Relaxed structures: P42/nmc HgI2(001) on Fmmm Cs2P3(111)

6 cells of HgI2(001) on 2 of Cs2P3(111), with [010] along [10-1]; the film is strained by +1.5% and −4.3% in the plane and +2.0% along its normal. The learned potential PET-MAD placed the film on the substrate, for up to three pairs of terminations. DFT then relaxed up to 6 Å on each side of the interface, with the rest of the substrate held and the rest of the film rigid, and the same atoms of each slab alone.

The interface (32 Cs, 24 Hg, 48 I and 48 P atoms), relaxed in r2SCAN+rVV10:
152
Lattice="3.2338 8.2317 0 -10.4867 8.2317 0 0 0 61.44" pbc="T T F"
Cs -7.005 10.684 6.718
Cs -0.145 10.684 6.718
P 0 1.278 6.867
P -3.626 9.509 6.867
Cs -8.24 6.579 7.111
Cs -1.38 6.579 7.111
P -0.023 3.247 7.696
P -4.857 7.982 7.708
P 2.003 7.982 7.708
P -3.65 11.478 7.696
P -1.261 3.701 9.398
P -6.158 8.443 9.353
P 0.702 8.443 9.353
P -4.888 11.933 9.398
Cs -4.688 5.139 10.122
Cs -8.315 13.371 10.122
P -2.537 2.178 10.22
P -6.163 10.41 10.22
Cs -9.648 9.187 10.372
Cs -2.788 9.187 10.372
Cs -6.5 7.944 12.979
Cs 0.36 7.944 12.979
P -3.141 6.709 13.102
P -6.767 14.94 13.102
Cs -0.982 3.72 13.215
Cs -4.608 11.951 13.215
P -4.412 5.161 13.875
P -8.038 13.393 13.875
P -10.001 8.658 13.994
P -3.141 8.658 13.994
P -5.683 5.589 15.55
P 1.177 5.589 15.55
P -0.785 0.853 15.67
P -4.412 9.085 15.67
Cs -7.842 10.527 16.329
Cs -0.982 10.527 16.329
P -5.683 7.538 16.442
P 1.177 7.538 16.442
Cs -2.323 6.303 16.566
Cs -5.95 14.534 16.566
Cs -6.108 5.094 19.207
Cs 0.753 5.094 19.207
P -2.748 3.859 19.33
P -6.374 12.091 19.33
Cs -0.589 0.87 19.443
Cs -4.215 9.102 19.443
P -7.646 10.544 20.103
P -0.785 10.544 20.103
P -2.748 5.809 20.222
P -6.374 14.04 20.222
P -8.917 10.971 21.779
P -2.057 10.971 21.779
P -4.019 6.236 21.898
P -7.646 14.467 21.898
Cs -7.449 7.677 22.558
Cs -0.589 7.677 22.558
P -5.29 4.688 22.67
P 1.57 4.688 22.67
Cs -1.931 3.454 22.794
Cs -5.557 11.685 22.794
Cs -9.337 10.398 25.363
Cs -2.471 10.488 25.439
P -5.916 9.181 25.57
P 0.923 9.217 25.612
Cs -7.501 14.41 25.723
Cs -3.792 6.227 25.751
P -7.219 7.603 26.278
P -0.364 7.673 26.43
P -2.304 2.939 26.486
P -5.975 11.131 26.479
P -8.543 8.021 27.917
P -3.617 3.426 28.12
P -1.675 8.176 28.074
P -7.361 11.533 28.073
P -8.614 9.955 28.805
P -1.715 10.146 28.877
Cs -0.242 4.844 29.104
Cs -5.219 8.797 29.158
Cs 1.708 8.907 29.212
Cs -4.192 13.019 29.287
I -6.244 15.499 31.893
I -5.179 6.282 32.128
I -0.347 7.497 32.068
I -7.916 11.476 32.104
I -2.024 3.416 32.16
I -3.528 10.423 32.18
Hg 2.289 6.356 33.595
Hg 0.689 2.442 33.872
Hg -7.113 5.986 33.975
Hg -5.408 10.074 34.043
Hg -2.526 5.151 34.232
Hg -0.767 9.252 34.221
I -0.914 0.99 35.471
I 0.689 5.216 35.505
I -7.137 8.622 35.527
I -5.516 12.758 35.555
I -2.98 7.423 35.653
I -1.359 11.545 35.67
I -1.713 4.388 38.448
I -5.748 5.76 38.448
I -0.096 8.503 38.448
I -4.131 9.875 38.448
I -8.165 11.247 38.448
I -6.549 15.363 38.448
Hg -2.524 2.332 40.209
Hg -0.908 6.448 40.209
Hg -4.942 7.82 40.209
Hg -8.977 9.192 40.209
Hg -3.325 11.936 40.209
Hg -7.36 13.308 40.209
I -0.51 1.641 42.054
I 1.107 5.757 42.054
I -2.927 7.129 42.054
I -6.962 8.501 42.054
I -1.31 11.245 42.054
I -5.345 12.617 42.054
I -1.713 4.393 44.852
I -5.747 5.765 44.852
I -0.096 8.509 44.852
I -4.131 9.881 44.852
I -8.165 11.253 44.852
I -6.548 15.369 44.852
Hg 0.301 3.705 46.695
Hg -3.734 5.077 46.695
Hg -7.769 6.449 46.695
Hg 1.918 7.821 46.695
Hg -2.117 9.193 46.695
Hg -6.152 10.565 46.695
I -0.5 1.649 48.455
I 1.117 5.764 48.455
I -2.918 7.136 48.455
I -6.952 8.508 48.455
I -1.301 11.252 48.455
I -5.335 12.624 48.455
I -1.703 4.388 51.172
I -5.737 5.76 51.172
I -0.086 8.504 51.172
I -4.121 9.876 51.172
I -8.155 11.248 51.172
I -6.538 15.364 51.172
Hg -2.511 2.324 52.929
Hg -0.894 6.439 52.929
Hg -4.929 7.811 52.929
Hg -8.964 9.183 52.929
Hg -3.312 11.927 52.929
Hg -7.347 13.299 52.929
I -0.494 1.644 54.779
I 1.122 5.76 54.779
I -2.912 7.132 54.779
I -6.947 8.504 54.779
I -1.295 11.248 54.779
I -5.33 12.62 54.779

The strained slab of P42/nmc HgI2(001) alone (24 Hg and 48 I atoms), relaxed in r2SCAN+rVV10:
72
Lattice="3.2338 8.2317 0 -10.4867 8.2317 0 0 0 35.84" pbc="T T F"
I -1.818 3.715 6.608
I -5.233 6.514 6.619
I -0.201 7.832 6.611
I -3.62 10.629 6.623
I -7.868 11.303 6.592
I -6.25 15.418 6.595
Hg -2.317 5.67 8.341
Hg -0.692 9.789 8.344
Hg -9.642 10.357 8.301
Hg -8.029 14.466 8.297
Hg -6.944 5.462 8.351
Hg -5.33 9.581 8.36
I -0.862 1.104 10.036
I 0.757 5.214 10.036
I -7.08 8.532 10.047
I -5.459 12.648 10.043
I -2.837 7.596 10.092
I -1.217 11.715 10.09
I -1.608 4.408 12.917
I -5.642 5.78 12.917
I 0.009 8.524 12.917
I -4.025 9.896 12.917
I -8.06 11.268 12.917
I -6.443 15.383 12.917
Hg -2.419 2.353 14.678
Hg -0.802 6.468 14.678
Hg -4.836 7.84 14.678
Hg -8.871 9.212 14.678
Hg -3.22 11.956 14.678
Hg -7.254 13.328 14.678
I -0.404 1.661 16.523
I 1.213 5.777 16.523
I -2.822 7.149 16.523
I -6.856 8.521 16.523
I -1.205 11.265 16.523
I -5.239 12.637 16.523
I -1.607 4.413 19.321
I -5.642 5.785 19.321
I 0.01 8.529 19.321
I -4.025 9.901 19.321
I -8.059 11.273 19.321
I -6.442 15.389 19.321
Hg 0.406 3.725 21.164
Hg -3.628 5.097 21.164
Hg -7.663 6.469 21.164
Hg 2.023 7.841 21.164
Hg -2.011 9.213 21.164
Hg -6.046 10.585 21.164
I -0.394 1.669 22.924
I 1.223 5.785 22.924
I -2.812 7.157 22.924
I -6.846 8.529 22.924
I -1.195 11.272 22.924
I -5.23 12.644 22.924
I -1.597 4.408 25.641
I -5.632 5.78 25.641
I 0.02 8.524 25.641
I -4.015 9.896 25.641
I -8.049 11.268 25.641
I -6.432 15.384 25.641
Hg -2.406 2.344 27.399
Hg -0.789 6.46 27.399
Hg -4.823 7.832 27.399
Hg -8.858 9.204 27.399
Hg -3.207 11.947 27.399
Hg -7.241 13.319 27.399
I -0.389 1.664 29.248
I 1.228 5.78 29.248
I -2.806 7.152 29.248
I -6.841 8.524 29.248
I -1.189 11.268 29.248
I -5.224 12.64 29.248
